Relaxed structures: P-3m1 CaCd2P2(0001) on P-3m1 SrMg2N2(0001)

3 cells of CaCd2P2(0001) on 4 of SrMg2N2(0001), with [01-10] along [11-20]; the film is strained by −2.7% and −2.7% in the plane and +2.0% along its normal. The learned potential PET-MAD placed the film on the substrate, for up to three pairs of terminations. DFT then relaxed up to 6 Å on each side of the interface, with the rest of the substrate held and the rest of the film rigid, and the same atoms of each slab alone.

The interface (12 Ca, 24 Cd, 24 Mg, 24 N, 24 P and 12 Sr atoms), relaxed in r2SCAN+rVV10:
120
Lattice="7.2053 0 0 -3.6027 6.24 0 0 0 60.48" pbc="T T F"
Mg 1.801 1.041 7.268
Mg 5.403 1.041 7.268
Mg -0.001 4.161 7.268
Mg 3.602 4.161 7.268
N 0 2.079 7.852
N 3.602 2.079 7.852
N -1.802 5.199 7.852
N 1.801 5.199 7.852
Sr 0.009 0.006 9.621
Sr 3.612 0.006 9.621
Sr -1.792 3.126 9.621
Sr 1.81 3.126 9.621
N 1.803 1.04 11.412
N 5.406 1.04 11.412
N 0.002 4.16 11.412
N 3.605 4.16 11.412
Mg 0 2.08 11.962
Mg 3.603 2.08 11.962
Mg -1.801 5.2 11.962
Mg 1.801 5.2 11.962
Mg 1.801 1.04 13.616
Mg 5.404 1.04 13.616
Mg 0 4.16 13.616
Mg 3.603 4.16 13.616
N 0 2.08 14.177
N 3.603 2.08 14.177
N -1.801 5.2 14.177
N 1.801 5.2 14.177
Sr 0 0 15.956
Sr 3.603 0 15.956
Sr -1.801 3.12 15.956
Sr 1.801 3.12 15.956
N 1.801 1.04 17.735
N 5.404 1.04 17.735
N 0 4.16 17.735
N 3.603 4.16 17.735
Mg 0 2.08 18.296
Mg 3.603 2.08 18.296
Mg -1.801 5.2 18.296
Mg 1.801 5.2 18.296
Mg 5.399 1.048 19.948
Mg -0.001 4.144 19.948
Mg 3.601 4.16 19.944
Mg 1.808 1.05 19.967
N -0.004 2.084 20.528
N 3.608 2.093 20.532
N -1.8 5.19 20.51
N 1.797 5.195 20.498
Sr -0.011 0.046 22.231
Sr 0.015 6.196 22.248
Sr 1.829 3.13 22.343
Sr 5.359 3.107 22.322
N 1.734 1.032 23.809
N 5.445 1.027 23.938
N 3.651 4.046 24.272
N 0.039 4.294 24.256
Mg -0.035 2.156 24.645
Mg -1.86 5.313 24.637
Mg 3.545 1.748 24.66
Mg 1.96 5.289 24.745
Cd 3.777 3.474 26.649
Cd 0.016 4.971 26.71
Cd 0.116 0.954 27.215
P 2.608 1.066 27.35
P -1.173 3.042 27.783
P 2.359 5.197 27.757
Ca 4.773 1.014 29.401
Ca 1.29 3.106 29.406
Ca -2.313 5.117 29.435
P 0.058 0.999 31.095
P 3.654 3.084 31.132
P 0.054 5.16 31.131
Cd 2.456 1.001 32.016
Cd -1.147 3.081 32.016
Cd 2.456 5.161 32.016
Cd 0.055 1.001 33.939
Cd 3.657 3.081 33.939
Cd 0.055 5.161 33.939
P 2.456 1.001 34.845
P -1.147 3.081 34.845
P 2.456 5.161 34.845
Ca 4.858 1.001 36.552
Ca 1.255 3.081 36.552
Ca -2.348 5.161 36.552
P 0.056 1.001 38.26
P 3.658 3.081 38.26
P 0.056 5.161 38.26
Cd 2.456 1.001 39.165
Cd -1.147 3.081 39.165
Cd 2.456 5.161 39.165
Cd 0.055 1.001 41.089
Cd 3.657 3.081 41.089
Cd 0.055 5.161 41.089
P 2.456 1.001 41.994
P -1.147 3.081 41.994
P 2.456 5.161 41.994
Ca 4.858 1.001 43.701
Ca 1.255 3.081 43.701
Ca -2.348 5.161 43.701
P 0.056 1.001 45.409
P 3.658 3.081 45.409
P 0.056 5.161 45.409
Cd 2.456 1.001 46.314
Cd -1.147 3.081 46.314
Cd 2.456 5.161 46.314
Cd 0.055 1.001 48.238
Cd 3.657 3.081 48.238
Cd 0.055 5.161 48.238
P 2.456 1.001 49.121
P -1.147 3.081 49.121
P 2.456 5.161 49.121
Ca 4.857 1.001 50.81
Ca 1.254 3.081 50.81
Ca -2.348 5.161 50.81
P 0.051 0.999 52.609
P 3.654 3.079 52.609
P 0.051 5.159 52.609
Cd 2.452 0.999 53.24
Cd -1.151 3.079 53.24
Cd 2.452 5.159 53.24

The strained slab of P-3m1 CaCd2P2(0001) alone (12 Ca, 24 Cd and 24 P atoms), relaxed in r2SCAN+rVV10:
60
Lattice="7.2053 0 0 -3.6027 6.24 0 0 0 40.32" pbc="T T F"
Cd 0.048 1.003 7.02
Cd 3.651 3.083 7.02
Cd 0.048 5.163 7.02
P 2.45 1.003 7.676
P -1.153 3.083 7.676
P 2.45 5.163 7.676
Ca 4.852 1.002 9.454
Ca 1.249 3.082 9.454
Ca -2.354 5.162 9.454
P 0.048 1.003 11.155
P 3.651 3.083 11.155
P 0.048 5.163 11.155
Cd 2.45 1.003 12.048
Cd -1.152 3.083 12.048
Cd 2.45 5.163 12.048
Cd 0.049 1.003 13.972
Cd 3.652 3.083 13.972
Cd 0.049 5.163 13.972
P 2.45 1.003 14.878
P -1.153 3.083 14.878
P 2.45 5.163 14.878
Ca 4.852 1.003 16.585
Ca 1.249 3.083 16.585
Ca -2.353 5.163 16.585
P 0.05 1.003 18.293
P 3.653 3.083 18.293
P 0.05 5.163 18.293
Cd 2.45 1.003 19.198
Cd -1.152 3.083 19.198
Cd 2.45 5.163 19.198
Cd 0.049 1.003 21.122
Cd 3.652 3.083 21.122
Cd 0.049 5.163 21.122
P 2.45 1.003 22.027
P -1.153 3.083 22.027
P 2.45 5.163 22.027
Ca 4.852 1.003 23.734
Ca 1.249 3.083 23.734
Ca -2.353 5.163 23.734
P 0.05 1.003 25.442
P 3.653 3.083 25.442
P 0.05 5.163 25.442
Cd 2.45 1.003 26.347
Cd -1.152 3.083 26.347
Cd 2.45 5.163 26.347
Cd 0.049 1.003 28.271
Cd 3.652 3.083 28.271
Cd 0.049 5.163 28.271
P 2.45 1.003 29.154
P -1.153 3.083 29.154
P 2.45 5.163 29.154
Ca 4.851 1.003 30.843
Ca 1.248 3.083 30.843
Ca -2.354 5.163 30.843
P 0.045 1.001 32.642
P 3.648 3.081 32.642
P 0.045 5.161 32.642
Cd 2.446 1 33.273
Cd -1.157 3.08 33.273
Cd 2.446 5.16 33.273
